Relaxed crystal structures

Pb(C3H2O2N3)Br·H2O (Pna21), relaxed in HSE06:
{"group": "Pna2_1", "cell": {"a": 8.541, "b": 16.292, "c": 5.731}, "sites": [["Pb", "4a", 0.177, 0.0879, 0], ["C", "4a", -0.0007, 0.2811, 0.1201], ["C", "4a", 0.0718, 0.7494, 0.3975], ["C", "4a", 0.128, 0.8267, 0.1169], ["O", "4a", 0.046, 0.651, 0.6922], ["O", "4a", 0.082, 0.4719, 0.4724], ["O", "4a", 0.0966, 0.2337, 0.2142], ["N", "4a", 0.0364, 0.8225, 0.3018], ["N", "4a", 0.1789, 0.7088, 0.2792], ["N", "4a", 0.2141, 0.7591, 0.1027], ["H", "4a", 0.045, 0.4244, 0.3845], ["H", "4a", 0.0048, 0.4809, 0.5922], ["H", "4a", 0.1342, 0.8764, 0.9934], ["H", "4a", 0.2064, 0.2447, 0.4724], ["Br", "4a", 0.1525, 0.0097, 0.5366]]}

RbPbIO6 (P6322), relaxed in HSE06:
{"group": "P6_322", "cell": {"a": 5.445, "c": 12.597}, "sites": [["Rb", "2a", 0, 0, 0], ["Pb", "2c", "1/3", "2/3", 0.25], ["I", "2d", "1/3", "2/3", 0.75], ["O", "12i", 0.0385, 0.4004, 0.837]]}

RbPbIO6 (P312), relaxed in HSE06:
{"group": "P312", "cell": {"a": 5.444, "c": 6.312}, "sites": [["Rb", "1a", 0, 0, 0], ["Pb", "1f", "2/3", "1/3", 0.5], ["I", "1d", "1/3", "2/3", 0.5], ["O", "6l", 0.0384, 0.4002, 0.6736]]}

RbPbIO6 (P6322), relaxed in r2SCANh:
{"group": "P6_322", "cell": {"a": 5.441, "c": 12.49}, "sites": [["Rb", "2a", 0, 0, 0], ["Pb", "2c", "1/3", "2/3", 0.25], ["I", "2d", "1/3", "2/3", 0.75], ["O", "12i", 0.0388, 0.3992, 0.8379]]}

Pb3(BO3)2 (C2/m), relaxed in HSE06:
{"group": "C2/m", "cell": {"a": 6.593, "b": 5.383, "c": 9.969, "beta": 92.89}, "sites": [["Pb", "2a", 0, 0, 0], ["Pb", "4i", 0.2499, 0, 0.3402], ["B", "4i", 0.3156, 0, 0.7798], ["O", "4i", 0.4117, 0, 0.6603], ["O", "8j", 0.2416, 0.279, 0.1634]]}

Pb3(BO3)2 (P-1), relaxed in HSE06:
{"group": "P-1", "cell": {"a": 7.368, "b": 7.269, "c": 6.829, "alpha": 89.75, "beta": 76.85, "gamma": 79.66}, "sites": [["Pb", "2i", 0.4921, 0.8846, 0.2673], ["Pb", "2i", 0.2607, 0.645, 0.9072], ["Pb", "2i", 1.0323, 0.2513, 0.5486], ["B", "2i", 0.1852, 0.1292, 0.0599], ["B", "2i", 0.3693, 0.4636, 0.3458], ["O", "2i", 0.3046, 0.954, 0.0287], ["O", "2i", 0.2214, 0.2557, 0.9126], ["O", "2i", 1.0416, 0.1729, 0.2289], ["O", "2i", 0.4947, 0.3039, 0.3523], ["O", "2i", 0.4163, 0.5958, 0.207], ["O", "2i", 0.1896, 0.4929, 0.4726]]}
